Relaxed crystal structures

La12Sn3TcO24 (R-3), relaxed in r2SCAN:
{"group": "R-3", "cell": {"a": 10.239, "c": 22.909}, "sites": [["Tc", "3a", 0, 0, 0], ["Sn", "3b", 0, 0, 0.5], ["Sn", "6c", 0, 0, 0.2519], ["La", "18f", 0.0387, 0.2637, 0.148], ["La", "18f", 0.0406, 0.2709, 0.6481], ["O", "18f", 0.0267, 0.176, 0.307], ["O", "18f", 0.0274, 0.1764, 0.803], ["O", "18f", 0.0338, 0.2253, 0.0469], ["O", "18f", 0.0367, 0.2376, 0.5466]]}

SrLa12Sn2TcO24 (R-3), relaxed in r2SCAN:
{"group": "R-3", "cell": {"a": 10.266, "c": 22.807}, "sites": [["Tc", "3a", 0, 0, 0], ["Sr", "3b", 0, 0, 0.5], ["Sn", "6c", 0, 0, 0.2524], ["La", "18f", 0.0388, 0.2631, 0.1484], ["La", "18f", 0.0406, 0.2721, 0.6482], ["O", "18f", 0.0263, 0.1756, 0.3075], ["O", "18f", 0.0273, 0.1764, 0.8027], ["O", "18f", 0.0344, 0.2245, 0.0471], ["O", "18f", 0.0371, 0.2376, 0.5468]]}

SrLa12Sn2TcO24 (R-3), relaxed in HSEsol:
{"group": "R-3", "cell": {"a": 10.161, "c": 22.598}, "sites": [["Tc", "3a", 0, 0, 0], ["Sr", "3b", 0, 0, 0.5], ["Sn", "6c", 0, 0, 0.2524], ["La", "18f", 0.0387, 0.2632, 0.1484], ["La", "18f", 0.0406, 0.2719, 0.6482], ["O", "18f", 0.0263, 0.1755, 0.3076], ["O", "18f", 0.0271, 0.1762, 0.8028], ["O", "18f", 0.0348, 0.2254, 0.047], ["O", "18f", 0.0375, 0.238, 0.5467]]}

BaLa12Sn2TcO24 (R-3), relaxed in r2SCAN:
{"group": "R-3", "cell": {"a": 10.261, "c": 22.627}, "sites": [["Tc", "3a", 0, 0, 0], ["Ba", "3b", 0, 0, 0.5], ["Sn", "6c", 0, 0, 0.2587], ["La", "18f", 0.0358, 0.2504, 0.1477], ["La", "18f", 0.0415, 0.2813, 0.648], ["O", "18f", 0.0249, 0.1745, 0.3143], ["O", "18f", 0.0285, 0.1777, 0.7962], ["O", "18f", 0.0313, 0.2073, 0.0459], ["O", "18f", 0.0397, 0.2555, 0.5457]]}

SrLa12Sn2MoO24 (P-1), relaxed in r2SCAN:
{"group": "P-1", "cell": {"a": 9.603, "b": 9.704, "c": 9.614, "alpha": 64.72, "beta": 64.41, "gamma": 63.48}, "sites": [["Mo", "1a", 0, 0, 0], ["Sr", "1h", 0.5, 0.5, 0.5], ["Sn", "2i", 0.2534, 0.2533, 0.2515], ["La", "2i", 0.1926, 0.381, 0.8818], ["La", "2i", 0.887, 0.1801, 0.369], ["La", "2i", 0.3644, 0.89, 0.187], ["La", "2i", 0.6872, 0.8735, 0.3756], ["La", "2i", 0.3735, 0.6946, 0.8839], ["La", "2i", 0.8821, 0.3776, 0.6832], ["O", "2i", 0.3333, 0.4583, 0.1278], ["O", "2i", 0.1337, 0.3362, 0.4522], ["O", "2i", 0.4605, 0.1349, 0.3333], ["O", "2i", 0.8272, 0.9504, 0.6232], ["O", "2i", 0.617, 0.8321, 0.951], ["O", "2i", 0.9521, 0.6363, 0.8311], ["O", "2i", 0.0912, 0.274, 0.7937], ["O", "2i", 0.8377, 0.0658, 0.2235], ["O", "2i", 0.2133, 0.835, 0.0847], ["O", "2i", 0.5745, 0.748, 0.3093], ["O", "2i", 0.3126, 0.5939, 0.745], ["O", "2i", 0.7518, 0.3021, 0.5816]]}

KLa12Sn2MoO24 (R-3), relaxed in r2SCAN:
{"group": "R-3", "cell": {"a": 10.203, "c": 22.82}, "sites": [["Mo", "3a", 0, 0, 0], ["K", "3b", 0, 0, 0.5], ["Sn", "6c", 0, 0, 0.2578], ["La", "18f", 0.0377, 0.2564, 0.1487], ["La", "18f", 0.0415, 0.2795, 0.6471], ["O", "18f", 0.0253, 0.1753, 0.3136], ["O", "18f", 0.0279, 0.1774, 0.7967], ["O", "18f", 0.0268, 0.1988, 0.0461], ["O", "18f", 0.0414, 0.2598, 0.5474]]}

BaLa12Sn2MoO24 (P-1), relaxed in r2SCAN:
{"group": "P-1", "cell": {"a": 9.586, "b": 9.698, "c": 9.613, "alpha": 65.36, "beta": 65.1, "gamma": 64.19}, "sites": [["Mo", "1a", 0, 0, 0], ["Ba", "1h", 0.5, 0.5, 0.5], ["Sn", "2i", 0.2561, 0.2561, 0.2542], ["La", "2i", 0.1923, 0.3773, 0.8882], ["La", "2i", 0.8936, 0.1788, 0.3652], ["La", "2i", 0.3604, 0.8971, 0.186], ["La", "2i", 0.6879, 0.877, 0.3732], ["La", "2i", 0.3716, 0.6957, 0.8876], ["La", "2i", 0.8857, 0.3748, 0.6839], ["O", "2i", 0.3353, 0.461, 0.132], ["O", "2i", 0.1375, 0.3391, 0.4542], ["O", "2i", 0.4629, 0.1391, 0.3363], ["O", "2i", 0.8251, 0.9464, 0.6217], ["O", "2i", 0.6141, 0.8297, 0.9474], ["O", "2i", 0.9482, 0.635, 0.8297], ["O", "2i", 0.0922, 0.2713, 0.7958], ["O", "2i", 0.8395, 0.0654, 0.2216], ["O", "2i", 0.2113, 0.8367, 0.0847], ["O", "2i", 0.5754, 0.759, 0.2962], ["O", "2i", 0.2993, 0.5963, 0.7556], ["O", "2i", 0.7623, 0.2885, 0.5832]]}

SrLa12Sn2TcO24 (P-1), relaxed in r2SCAN:
{"group": "P-1", "cell": {"a": 9.56, "b": 9.72, "c": 9.602, "alpha": 64.89, "beta": 64.56, "gamma": 63.38}, "sites": [["Tc", "1a", 0, 0, 0], ["Sr", "1h", 0.5, 0.5, 0.5], ["Sn", "2i", 0.2545, 0.2529, 0.2513], ["La", "2i", 0.1934, 0.3805, 0.8821], ["La", "2i", 0.8883, 0.1782, 0.3663], ["La", "2i", 0.359, 0.8924, 0.1855], ["La", "2i", 0.685, 0.8714, 0.3761], ["La", "2i", 0.3731, 0.6947, 0.8857], ["La", "2i", 0.8825, 0.3802, 0.6798], ["O", "2i", 0.3341, 0.458, 0.1271], ["O", "2i", 0.1348, 0.3356, 0.4509], ["O", "2i", 0.4624, 0.1364, 0.3338], ["O", "2i", 0.8264, 0.9504, 0.6222], ["O", "2i", 0.6123, 0.8334, 0.9502], ["O", "2i", 0.9517, 0.6383, 0.8315], ["O", "2i", 0.0938, 0.2838, 0.7831], ["O", "2i", 0.8413, 0.0592, 0.217], ["O", "2i", 0.2033, 0.8328, 0.0873], ["O", "2i", 0.5708, 0.7495, 0.3071], ["O", "2i", 0.3125, 0.5958, 0.7452], ["O", "2i", 0.7543, 0.2989, 0.5803]]}

SrLa12Sn2TcO24 (R3), relaxed in r2SCAN:
{"group": "R3", "cell": {"a": 10.33, "c": 22.558}, "sites": [["Sn", "3a", 0, 0, -0.0048], ["Sr", "3a", 0, 0, 0.5005], ["Tc", "3a", 0, 0, 0.2518], ["Sn", "3a", 0, 0, 0.7505], ["La", "9b", 0.0378, 0.2586, 0.1497], ["La", "9b", 0.9573, 0.7317, 0.8504], ["La", "9b", 0.0424, 0.2684, 0.6491], ["La", "9b", 0.9642, 0.7363, 0.35], ["O", "9b", 0.0233, 0.1723, 0.3054], ["O", "9b", 0.975, 0.8293, 0.1977], ["O", "9b", 0.0298, 0.179, 0.8048], ["O", "9b", 0.969, 0.8239, 0.6957], ["O", "9b", 0.0327, 0.2062, 0.044], ["O", "9b", 0.9574, 0.7362, 0.9513], ["O", "9b", 0.0311, 0.2352, 0.5468], ["O", "9b", 0.9587, 0.7622, 0.4532]]}

SrLa12Sn2TcO24 (P1), relaxed in r2SCAN:
{"group": "P1", "cell": {"a": 9.543, "b": 9.541, "c": 9.564, "alpha": 66.28, "beta": 65.92, "gamma": 66.26}, "sites": [["La", "1a", 0, 0, 0], ["Sr", "1a", 0.4968, 0.4965, 0.5096], ["Tc", "1a", 0.2421, 0.2584, 0.2525], ["Sn", "1a", 0.742, 0.7494, 0.755], ["Sn", "1a", 0.7074, 0.8502, 0.3797], ["La", "1a", 0.3799, 0.6847, 0.8865], ["La", "1a", 0.8743, 0.3803, 0.6934], ["La", "1a", 0.1861, 0.3697, 0.8913], ["La", "1a", 0.8879, 0.1907, 0.3795], ["La", "1a", 0.3773, 0.8874, 0.2021], ["La", "1a", 0.8053, 0.616, 0.1222], ["La", "1a", 0.1129, 0.8044, 0.6304], ["La", "1a", 0.6175, 0.1113, 0.8124], ["La", "1a", 0.32, 0.1135, 0.6098], ["La", "1a", 0.6165, 0.3017, 0.1304], ["La", "1a", 0.1231, 0.6133, 0.3147], ["O", "1a", 0.3206, 0.4582, 0.1329], ["O", "1a", 0.12, 0.3357, 0.453], ["O", "1a", 0.4327, 0.159, 0.3277], ["O", "1a", 0.171, 0.0506, 0.3759], ["O", "1a", 0.364, 0.1707, 0.0545], ["O", "1a", 0.0404, 0.3759, 0.1723], ["O", "1a", 0.8329, 0.948, 0.6393], ["O", "1a", 0.633, 0.827, 0.9676], ["O", "1a", 0.9489, 0.6211, 0.8312], ["O", "1a", 0.6631, 0.5406, 0.8767], ["O", "1a", 0.8512, 0.6678, 0.5461], ["O", "1a", 0.5282, 0.8741, 0.7053], ["O", "1a", 0.0862, 0.2321, 0.8122], ["O", "1a", 0.8568, 0.119, 0.1986], ["O", "1a", 0.2363, 0.8203, 0.092], ["O", "1a", 0.9132, 0.7611, 0.19], ["O", "1a", 0.1825, 0.9106, 0.7644], ["O", "1a", 0.7609, 0.175, 0.9188], ["O", "1a", 0.5909, 0.7352, 0.3298], ["O", "1a", 0.3038, 0.5808, 0.7534], ["O", "1a", 0.7381, 0.3092, 0.5944], ["O", "1a", 0.4103, 0.2534, 0.6914], ["O", "1a", 0.6771, 0.4162, 0.2655], ["O", "1a", 0.255, 0.688, 0.4187]]}
